Relaxed structures from a DFT study of these cases:
- RuO4 adsorbed on a full inhibitor layer of HCOOH (bound by HCOOH + OH* → CHO2* + H2O; 1.4 per nm²) on methylated amorphous SiO2 (a model of SiOCH), with 2.8 Si-CH3 and 1.4 OH per nm²
- the reaction [CO2]H* + RuO4 → [CO2]ORuO2(OH)* at a full inhibitor layer of HCOOH (bound by HCOOH + OH* → CHO2* + H2O; 1.4 per nm²) on methylated amorphous SiO2 (a model of SiOCH), with 2.8 Si-CH3 and 1.4 OH per nm²
- the reaction C-H* + RuO4 → C-(RuO4·H)* at a full inhibitor layer of HCOOH (bound by HCOOH + OH* → CHO2* + H2O; 1.4 per nm²) on methylated amorphous SiO2 (a model of SiOCH), with 2.8 Si-CH3 and 1.4 OH per nm²
- RuO4 adsorbed on a full inhibitor layer of HCOOH (bound by HCOOH + OH* → CHO2* + H2O; 1.4 per nm²), less one molecule per cell, on methylated amorphous SiO2 (a model of SiOCH), with 2.8 Si-CH3 and 1.4 OH per nm²
- the reaction [CO2]H* + RuO4 → [CO2]ORuO2(OH)* at a full inhibitor layer of HCOOH (bound by HCOOH + OH* → CHO2* + H2O; 1.4 per nm²), less one molecule per cell, on methylated amorphous SiO2 (a model of SiOCH), with 2.8 Si-CH3 and 1.4 OH per nm²
- the reaction C-H* + RuO4 → C-(RuO4·H)* at a full inhibitor layer of HCOOH (bound by HCOOH + OH* → CHO2* + H2O; 1.4 per nm²), less one molecule per cell, on methylated amorphous SiO2 (a model of SiOCH), with 2.8 Si-CH3 and 1.4 OH per nm²

They can include metastable forms and reference structures, such as a clean host or a free molecule. Learned potentials proposed many of the starting structures, and made any amorphous part.

A slab (C5H20O61RuSi29), relaxed in r2SCAN+rVV10 with the first 34 atoms held:
116
Lattice="12.0481 0 0 -0.1842 12.0409 0 0 0 25" pbc="T T F"
H 6.495 8.504 6
H 1.397 2.37 6.221
H 5.891 4.253 6.189
H 11.44 11.547 6.235
O 0.269 11.591 6.618
O 0.771 2.226 6.933
O 8.161 3.645 7.092
H 10.633 4.226 7.212
Si 6.606 3.958 7.436
Si 6.571 8.685 7.449
Si 0.771 0.764 7.654
O 7.192 10.182 7.744
H 2.94 4.14 7.884
Si 9.444 3.98 8.027
O 5.941 2.668 8.148
O 7.549 7.546 8.092
O 5.076 8.57 8.086
O 2.237 0.405 8.21
O 6.488 5.182 8.481
O 9.145 0.083 8.704
O 11.695 0.874 8.784
O 9.067 5.368 8.81
O 3.884 10.753 8.875
O 9.703 2.679 8.951
Si 7.654 6.183 8.968
Si 7.948 10.878 9.001
Si 3.326 0.06 9.347
Si 10.2 1.178 9.301
Si 4.285 9.267 9.312
O 8.806 9.659 9.647
O 2.968 8.441 9.835
O 6.863 11.426 10.101
O 5.329 9.28 10.562
O 2.308 11.819 10.685
Si 3.015 4.301 9.33
O 3.013 5.895 9.475
O 4.474 1.163 9.66
Si 5.364 2.514 9.669
O 4.38 3.743 9.991
O 1.793 3.604 10.141
O 7.301 6.46 10.515
Si 2.846 7.027 10.586
O 6.538 2.628 10.806
O 10.329 1.094 10.905
Si 9.197 9.479 11.216
O 1.402 6.791 11.294
O 11.721 3.281 11.545
O 10.675 10.016 11.498
O 4.128 7.04 11.592
Si 1.295 3.318 11.656
O 9.011 7.965 11.718
Si 7.091 11.473 11.714
Si 10.47 2.344 11.922
O 9.043 3.161 11.871
Si 4.965 8.408 11.923
Si 7.579 2.416 12.032
Si 7.667 7.089 11.951
Si 1.993 0.285 12.129
O 7.942 0.851 12.062
O 8.169 10.352 12.097
O 1.942 1.921 12.189
O 0.3 11.825 12.306
O 6.406 7.964 12.518
O 1.702 4.572 12.637
O 5.861 11.29 12.744
Si 1.157 6.118 12.758
Si 11.442 10.599 12.795
O 3.989 9.264 12.876
O 7.997 5.958 13.031
O 2.738 11.615 13.246
O 0.284 9.355 13.298
O 10.769 1.819 13.416
O 11.7 6.104 13.37
O 7.079 2.772 13.533
H 9.219 3.904 13.744
O 1.928 7.16 13.747
O 4.117 2.613 13.883
O 10.383 11.237 13.88
Si 3.346 10.288 13.966
Si 1.143 8.475 14.359
Si 5.951 11.264 14.409
Si 10.282 0.691 14.455
O 9.163 4.283 14.631
Si 8.495 5.778 14.574
H 7.047 9.132 14.669
O 8.764 1.025 14.835
H 8.263 10.397 14.754
O 6.222 0.745 14.935
Si 7.367 1.886 14.906
Si 11.295 6.484 14.943
O 9.705 6.815 14.947
O 2.292 9.467 14.887
O 1.6 2.717 15.011
C 7.25 10.135 15.048
O 4.518 10.746 14.953
Ru 3.252 2.892 15.296
H 6.22 5.474 15.434
O 0.057 7.854 15.385
O 0.797 11.913 15.393
C 7.091 6.066 15.721
H 6.804 7.118 15.675
H 11.423 4.181 15.815
O 3.562 4.458 15.842
O 11.087 0.9 15.897
H 0.86 5.11 16.128
C 11.815 5.155 16.104
H 7.189 10.109 16.139
C 0.282 0.479 16.156
O 3.726 1.787 16.472
C 7.227 2.795 16.492
H 6.329 3.412 16.533
H 8.091 3.419 16.701
H 7.343 5.838 16.757
H 11.477 5.386 17.117
H 0.583 0.762 17.175
H 7.137 2.04 17.277

A slab (C5H20O61RuSi29), relaxed in r2SCAN+rVV10 with the first 34 atoms held:
116
Lattice="12.0481 0 0 -0.1842 12.0409 0 0 0 25" pbc="T T F"
H 6.495 8.504 6
H 1.397 2.37 6.221
H 5.891 4.253 6.189
H 11.44 11.547 6.235
O 0.269 11.591 6.618
O 0.771 2.226 6.933
O 8.161 3.645 7.092
H 10.633 4.226 7.212
Si 6.606 3.958 7.436
Si 6.571 8.685 7.449
Si 0.771 0.764 7.654
O 7.192 10.182 7.744
H 2.94 4.14 7.884
Si 9.444 3.98 8.027
O 5.941 2.668 8.148
O 7.549 7.546 8.092
O 5.076 8.57 8.086
O 2.237 0.405 8.21
O 6.488 5.182 8.481
O 9.145 0.083 8.704
O 11.695 0.874 8.784
O 9.067 5.368 8.81
O 3.884 10.753 8.875
O 9.703 2.679 8.951
Si 7.654 6.183 8.968
Si 7.948 10.878 9.001
Si 3.326 0.06 9.347
Si 10.2 1.178 9.301
Si 4.285 9.267 9.312
O 8.806 9.659 9.647
O 2.968 8.441 9.835
O 6.863 11.426 10.101
O 5.329 9.28 10.562
O 2.308 11.819 10.685
Si 3.018 4.306 9.331
O 3.034 5.901 9.468
O 4.475 1.161 9.662
Si 5.368 2.512 9.672
O 4.38 3.739 9.992
O 1.792 3.631 10.153
O 7.302 6.465 10.516
Si 2.856 7.025 10.585
O 6.535 2.622 10.819
O 10.336 1.093 10.904
Si 9.204 9.472 11.208
O 1.417 6.781 11.295
O 10.693 10.004 11.446
O 11.721 3.28 11.559
O 4.134 7.043 11.596
Si 1.293 3.333 11.666
O 9.015 7.963 11.72
Si 7.1 11.467 11.714
Si 10.47 2.338 11.929
O 9.045 3.157 11.864
Si 4.966 8.414 11.924
Si 7.585 2.41 12.04
Si 7.666 7.092 11.955
Si 1.996 0.3 12.123
O 7.949 0.845 12.06
O 8.187 10.353 12.092
O 1.946 1.931 12.18
O 0.306 11.833 12.317
O 6.408 7.978 12.519
O 1.696 4.574 12.663
Si 11.446 10.584 12.746
O 5.873 11.275 12.745
Si 1.166 6.127 12.766
O 3.975 9.274 12.866
O 7.982 5.965 13.041
O 0.305 9.352 13.249
O 2.726 11.645 13.267
O 10.76 1.803 13.42
O 11.704 6.141 13.357
O 7.115 2.752 13.553
H 9.212 3.914 13.728
O 1.942 7.178 13.75
O 10.383 11.204 13.826
O 4.112 2.625 13.874
Si 3.348 10.303 13.957
Si 1.143 8.491 14.342
Si 10.303 0.647 14.446
Si 5.966 11.254 14.413
O 9.186 4.297 14.614
Si 8.502 5.782 14.579
H 7.005 9.101 14.734
H 8.258 10.332 14.704
O 6.247 0.733 14.936
O 8.79 0.969 14.858
Si 7.407 1.862 14.927
Si 11.296 6.509 14.935
O 9.705 6.833 14.937
O 2.261 9.521 14.879
O 4.521 10.748 14.947
O 1.633 2.47 15.076
C 7.253 10.114 15.053
Ru 3.263 2.836 15.31
O 0.047 7.893 15.365
H 6.232 5.482 15.459
H 6.844 7.11 15.749
O 11.311 0.633 15.76
H 11.475 4.206 15.755
O 3.419 4.436 15.82
C 7.115 6.052 15.751
H 0.888 5.164 16.104
C 11.843 5.179 16.072
H 7.242 10.143 16.145
O 3.895 1.808 16.481
C 7.271 2.778 16.505
H 6.383 3.41 16.535
H 8.152 3.377 16.712
C 11.295 1.437 16.835
H 7.385 5.782 16.772
O 10.506 2.314 17.037
H 11.487 5.358 17.089
H 7.169 2.031 17.295
H 0.067 1.167 17.515

A slab (C5H20O57Si29), relaxed in r2SCAN+rVV10 with the first 34 atoms held:
111
Lattice="12.0481 0 0 -0.1842 12.0409 0 0 0 25" pbc="T T F"
H 6.495 8.504 6
H 1.397 2.37 6.221
H 5.891 4.253 6.189
H 11.44 11.547 6.235
O 0.269 11.591 6.618
O 0.771 2.226 6.933
O 8.161 3.645 7.092
H 10.633 4.226 7.212
Si 6.606 3.958 7.436
Si 6.571 8.685 7.449
Si 0.771 0.764 7.654
O 7.192 10.182 7.744
H 2.94 4.14 7.884
Si 9.444 3.98 8.027
O 5.941 2.668 8.148
O 7.549 7.546 8.092
O 5.076 8.57 8.086
O 2.237 0.405 8.21
O 6.488 5.182 8.481
O 9.145 0.083 8.704
O 11.695 0.874 8.784
O 9.067 5.368 8.81
O 3.884 10.753 8.875
O 9.703 2.679 8.951
Si 7.654 6.183 8.968
Si 7.948 10.878 9.001
Si 3.326 0.06 9.347
Si 10.2 1.178 9.301
Si 4.285 9.267 9.312
O 8.806 9.659 9.647
O 2.968 8.441 9.835
O 6.863 11.426 10.101
O 5.329 9.28 10.562
O 2.308 11.819 10.685
Si 3.014 4.296 9.331
O 3.005 5.891 9.467
O 4.475 1.164 9.66
Si 5.365 2.515 9.668
O 4.384 3.747 9.99
O 1.804 3.592 10.153
O 7.306 6.46 10.516
Si 2.85 7.023 10.579
O 6.541 2.63 10.803
O 10.324 1.09 10.905
Si 9.201 9.479 11.214
O 1.409 6.792 11.293
O 10.677 10.022 11.492
O 11.733 3.26 11.552
O 4.14 7.027 11.576
Si 1.308 3.308 11.672
O 9.018 7.965 11.718
Si 7.089 11.465 11.715
Si 10.472 2.335 11.927
O 9.043 3.153 11.883
Si 4.97 8.398 11.919
Si 7.575 2.411 12.032
Si 7.674 7.089 11.95
Si 2.007 0.284 12.139
O 7.933 0.846 12.061
O 8.176 10.352 12.098
O 1.968 1.921 12.22
O 0.311 11.822 12.302
O 6.412 7.963 12.515
O 1.692 4.57 12.645
O 5.862 11.268 12.745
Si 1.16 6.116 12.754
Si 11.449 10.6 12.786
O 3.985 9.23 12.883
O 8.003 5.959 13.032
O 2.759 11.588 13.227
O 0.277 9.348 13.296
O 10.768 1.812 13.423
O 11.697 6.118 13.354
O 7.057 2.761 13.53
H 9.2 3.89 13.727
O 1.929 7.16 13.748
O 10.41 11.233 13.894
Si 3.351 10.27 13.962
Si 1.138 8.47 14.355
Si 5.951 11.248 14.411
Si 10.271 0.684 14.457
O 9.163 4.269 14.616
Si 8.499 5.765 14.572
H 7.043 9.12 14.725
H 8.268 10.378 14.714
O 8.742 0.999 14.806
O 6.199 0.733 14.928
Si 7.348 1.868 14.899
Si 11.301 6.472 14.933
O 2.271 9.481 14.889
O 9.709 6.797 14.958
O 4.527 10.705 14.955
C 7.265 10.137 15.053
O 1.072 0.352 15.258
H 6.237 5.435 15.437
O 0.059 7.841 15.386
C 7.096 6.042 15.723
H 6.794 7.09 15.676
H 11.405 4.159 15.752
O 11.038 0.893 15.923
H 0.875 5.034 16.043
C 0.298 0.686 16.112
C 11.833 5.113 16.054
H 7.244 10.155 16.146
C 7.242 2.77 16.491
H 6.361 3.412 16.527
H 8.126 3.366 16.701
H 7.356 5.819 16.759
H 11.529 5.321 17.083
H 0.574 0.866 17.16
H 7.126 2.014 17.271

A slab (C5H20O57Si29), relaxed in r2SCAN+rVV10 with the first 34 atoms held:
111
Lattice="12.0481 0 0 -0.1842 12.0409 0 0 0 25" pbc="T T F"
H 6.495 8.504 6
H 1.397 2.37 6.221
H 5.891 4.253 6.189
H 11.44 11.547 6.235
O 0.269 11.591 6.618
O 0.771 2.226 6.933
O 8.161 3.645 7.092
H 10.633 4.226 7.212
Si 6.606 3.958 7.436
Si 6.571 8.685 7.449
Si 0.771 0.764 7.654
O 7.192 10.182 7.744
H 2.94 4.14 7.884
Si 9.444 3.98 8.027
O 5.941 2.668 8.148
O 7.549 7.546 8.092
O 5.076 8.57 8.086
O 2.237 0.405 8.21
O 6.488 5.182 8.481
O 9.145 0.083 8.704
O 11.695 0.874 8.784
O 9.067 5.368 8.81
O 3.884 10.753 8.875
O 9.703 2.679 8.951
Si 7.654 6.183 8.968
Si 7.948 10.878 9.001
Si 3.326 0.06 9.347
Si 10.2 1.178 9.301
Si 4.285 9.267 9.312
O 8.806 9.659 9.647
O 2.968 8.441 9.835
O 6.863 11.426 10.101
O 5.329 9.28 10.562
O 2.308 11.819 10.685
Si 3.015 4.297 9.331
O 3.01 5.892 9.464
O 4.475 1.163 9.659
Si 5.365 2.514 9.667
O 4.384 3.745 9.99
O 1.804 3.596 10.153
O 7.306 6.459 10.516
Si 2.851 7.022 10.577
O 6.54 2.627 10.801
O 10.325 1.092 10.906
Si 9.2 9.481 11.215
O 1.409 6.788 11.288
O 11.732 3.264 11.549
O 10.674 10.028 11.496
O 4.139 7.027 11.576
Si 1.307 3.309 11.671
O 9.018 7.967 11.717
Si 7.088 11.465 11.715
Si 10.471 2.34 11.924
O 9.04 3.154 11.88
Si 4.97 8.397 11.918
Si 7.575 2.411 12.031
Si 7.676 7.089 11.95
Si 2.007 0.285 12.139
O 7.933 0.846 12.062
O 8.173 10.352 12.099
O 1.966 1.922 12.218
O 0.313 11.82 12.307
O 6.411 7.96 12.516
O 1.693 4.571 12.646
O 5.859 11.268 12.743
Si 1.16 6.117 12.751
Si 11.445 10.604 12.793
O 3.985 9.229 12.883
O 8.009 5.961 13.033
O 2.763 11.59 13.226
O 0.262 9.347 13.309
O 10.765 1.822 13.422
O 11.699 6.118 13.353
O 7.055 2.763 13.527
H 9.191 3.887 13.74
O 1.93 7.165 13.741
O 10.408 11.243 13.9
Si 3.352 10.271 13.961
Si 1.136 8.469 14.358
Si 5.951 11.247 14.409
Si 10.272 0.696 14.46
O 9.151 4.269 14.628
Si 8.499 5.77 14.576
H 7.074 9.128 14.671
O 8.743 1.011 14.814
H 8.274 10.406 14.751
O 6.2 0.732 14.925
Si 7.344 1.872 14.898
Si 11.306 6.466 14.935
O 2.268 9.485 14.886
O 9.716 6.793 14.964
C 7.266 10.134 15.048
O 4.528 10.703 14.955
O 1.079 0.398 15.249
H 6.223 5.478 15.427
O 0.068 7.831 15.394
H 11.419 4.144 15.721
C 7.094 6.065 15.721
H 6.814 7.12 15.677
O 11.041 0.917 15.922
H 0.878 5.026 16.048
C 11.836 5.096 16.045
C 0.308 0.741 16.101
H 7.21 10.108 16.139
C 7.215 2.776 16.487
H 6.317 3.392 16.52
H 8.082 3.396 16.696
H 7.343 5.831 16.756
H 0.59 0.955 17.141
H 11.515 5.285 17.072
H 7.123 2.021 17.271

A slab (C5H20O61RuSi29), relaxed in r2SCAN+rVV10 with the first 34 atoms held:
116
Lattice="12.0481 0 0 -0.1842 12.0409 0 0 0 25" pbc="T T F"
H 6.495 8.504 6
H 1.397 2.37 6.221
H 5.891 4.253 6.189
H 11.44 11.547 6.235
O 0.269 11.591 6.618
O 0.771 2.226 6.933
O 8.161 3.645 7.092
H 10.633 4.226 7.212
Si 6.606 3.958 7.436
Si 6.571 8.685 7.449
Si 0.771 0.764 7.654
O 7.192 10.182 7.744
H 2.94 4.14 7.884
Si 9.444 3.98 8.027
O 5.941 2.668 8.148
O 7.549 7.546 8.092
O 5.076 8.57 8.086
O 2.237 0.405 8.21
O 6.488 5.182 8.481
O 9.145 0.083 8.704
O 11.695 0.874 8.784
O 9.067 5.368 8.81
O 3.884 10.753 8.875
O 9.703 2.679 8.951
Si 7.654 6.183 8.968
Si 7.948 10.878 9.001
Si 3.326 0.06 9.347
Si 10.2 1.178 9.301
Si 4.285 9.267 9.312
O 8.806 9.659 9.647
O 2.968 8.441 9.835
O 6.863 11.426 10.101
O 5.329 9.28 10.562
O 2.308 11.819 10.685
Si 3.009 4.29 9.329
O 2.986 5.884 9.471
O 4.473 1.164 9.658
Si 5.362 2.516 9.667
O 4.383 3.749 9.988
O 1.8 3.564 10.13
O 7.305 6.457 10.517
Si 2.845 7.022 10.577
O 6.534 2.624 10.803
O 10.325 1.094 10.905
Si 9.196 9.484 11.218
O 1.401 6.807 11.293
O 11.727 3.274 11.535
O 10.665 10.028 11.527
O 4.139 7.023 11.568
Si 1.304 3.298 11.652
O 9.016 7.967 11.715
Si 7.084 11.468 11.715
Si 10.464 2.353 11.912
O 9.031 3.164 11.863
Si 7.672 7.092 11.948
Si 4.967 8.393 11.916
Si 7.572 2.413 12.031
Si 2.009 0.278 12.144
O 7.931 0.847 12.067
O 8.167 10.352 12.1
O 1.952 1.912 12.208
O 0.327 11.781 12.327
O 6.409 7.962 12.514
O 1.714 4.57 12.599
Si 1.179 6.104 12.745
O 5.855 11.266 12.742
Si 11.428 10.6 12.83
O 3.98 9.222 12.881
O 8.011 5.972 13.036
O 2.771 11.587 13.229
O 10.75 1.845 13.41
O 11.715 6.09 13.363
O 0.192 9.317 13.384
O 7.066 2.767 13.53
H 9.167 3.892 13.744
O 1.938 7.162 13.733
O 10.419 11.276 13.939
Si 3.361 10.268 13.96
Si 1.147 8.453 14.368
Si 5.957 11.245 14.408
Si 10.286 0.741 14.481
O 9.144 4.284 14.627
Si 8.481 5.782 14.581
H 7.081 9.129 14.684
H 8.282 10.411 14.735
O 8.756 1.038 14.85
O 6.208 0.73 14.918
Si 7.341 1.881 14.907
Si 11.295 6.447 14.918
O 2.263 9.489 14.881
O 9.718 6.798 14.973
C 7.278 10.14 15.045
O 4.536 10.695 14.955
O 1.143 0.818 15.111
O 3.746 4.757 15.055
H 6.208 5.509 15.43
O 0.134 7.745 15.44
O 0.896 4.344 15.551
C 7.085 6.085 15.728
H 6.815 7.143 15.695
O 11.094 1.024 15.909
C 0.384 1.083 16.002
H 10.983 4.253 16.016
C 11.768 5.014 16.042
H 7.232 10.129 16.137
Ru 2.623 4.487 16.272
C 7.165 2.797 16.483
H 6.245 3.383 16.488
H 8.006 3.447 16.704
H 1.46 6.551 16.725
H 7.333 5.841 16.762
H 0.695 1.405 17.005
H 11.872 5.33 17.087
O 2.281 6.154 17.06
H 7.08 2.05 17.276
O 2.712 3.302 17.459

A slab (C5H20O61RuSi29), relaxed in r2SCAN+rVV10 with the first 34 atoms held:
116
Lattice="12.0481 0 0 -0.1842 12.0409 0 0 0 25" pbc="T T F"
H 6.495 8.504 6
H 1.397 2.37 6.221
H 5.891 4.253 6.189
H 11.44 11.547 6.235
O 0.269 11.591 6.618
O 0.771 2.226 6.933
O 8.161 3.645 7.092
H 10.633 4.226 7.212
Si 6.606 3.958 7.436
Si 6.571 8.685 7.449
Si 0.771 0.764 7.654
O 7.192 10.182 7.744
H 2.94 4.14 7.884
Si 9.444 3.98 8.027
O 5.941 2.668 8.148
O 7.549 7.546 8.092
O 5.076 8.57 8.086
O 2.237 0.405 8.21
O 6.488 5.182 8.481
O 9.145 0.083 8.704
O 11.695 0.874 8.784
O 9.067 5.368 8.81
O 3.884 10.753 8.875
O 9.703 2.679 8.951
Si 7.654 6.183 8.968
Si 7.948 10.878 9.001
Si 3.326 0.06 9.347
Si 10.2 1.178 9.301
Si 4.285 9.267 9.312
O 8.806 9.659 9.647
O 2.968 8.441 9.835
O 6.863 11.426 10.101
O 5.329 9.28 10.562
O 2.308 11.819 10.685
Si 3.009 4.301 9.33
O 3.002 5.895 9.464
O 4.471 1.165 9.662
Si 5.361 2.518 9.667
O 4.378 3.748 9.987
O 1.796 3.602 10.149
O 7.307 6.467 10.517
Si 2.847 7.023 10.58
O 6.536 2.638 10.799
O 10.326 1.092 10.906
Si 9.202 9.482 11.213
O 1.409 6.798 11.295
O 11.723 3.271 11.546
O 10.679 10.031 11.484
O 4.139 7.025 11.575
Si 1.297 3.322 11.667
O 9.012 7.972 11.724
Si 7.092 11.467 11.712
Si 10.466 2.342 11.924
O 9.036 3.155 11.88
Si 4.962 8.399 11.913
O 7.925 0.853 12.048
Si 7.567 2.417 12.03
Si 7.667 7.094 11.956
Si 2.008 0.296 12.134
O 8.188 10.365 12.099
O 1.953 1.927 12.204
O 0.322 11.822 12.333
O 6.402 7.972 12.519
O 1.68 4.578 12.644
O 5.865 11.25 12.736
Si 1.155 6.125 12.758
O 3.943 9.249 12.835
Si 11.446 10.595 12.786
O 7.992 5.967 13.039
O 0.272 9.34 13.285
O 2.745 11.638 13.279
O 10.771 1.818 13.42
O 11.692 6.137 13.352
O 7.049 2.759 13.527
H 9.185 3.897 13.714
O 1.93 7.168 13.751
Si 3.347 10.269 13.947
O 10.429 11.237 13.905
Si 1.13 8.471 14.357
Si 5.965 11.229 14.403
Si 10.269 0.69 14.452
O 3.512 2.672 14.603
O 9.157 4.266 14.607
Si 8.491 5.763 14.58
H 8.282 10.358 14.693
O 8.724 0.971 14.763
H 7.048 9.109 14.765
O 6.182 0.72 14.905
Si 7.338 1.853 14.888
Si 11.295 6.479 14.937
O 2.253 9.506 14.877
O 4.543 10.663 14.928
O 9.702 6.796 14.96
C 7.284 10.134 15.056
H 6.219 5.447 15.426
O 0.05 7.853 15.386
O 1.109 1.228 15.533
H 11.39 4.171 15.736
C 7.091 6.025 15.737
H 6.81 7.08 15.736
O 11.003 0.912 15.908
Ru 2.949 1.785 15.908
H 0.882 5.019 15.999
C 11.841 5.114 16.037
H 7.282 10.188 16.148
C 0.082 1.458 16.352
C 7.238 2.732 16.49
H 6.341 3.35 16.552
H 8.109 3.349 16.692
O 3.708 0.579 16.77
H 7.344 5.752 16.761
H 11.566 5.307 17.076
O 2.513 3.076 17.176
H 7.163 1.966 17.264
O 0.116 2.05 17.405
H 1.566 2.928 17.416
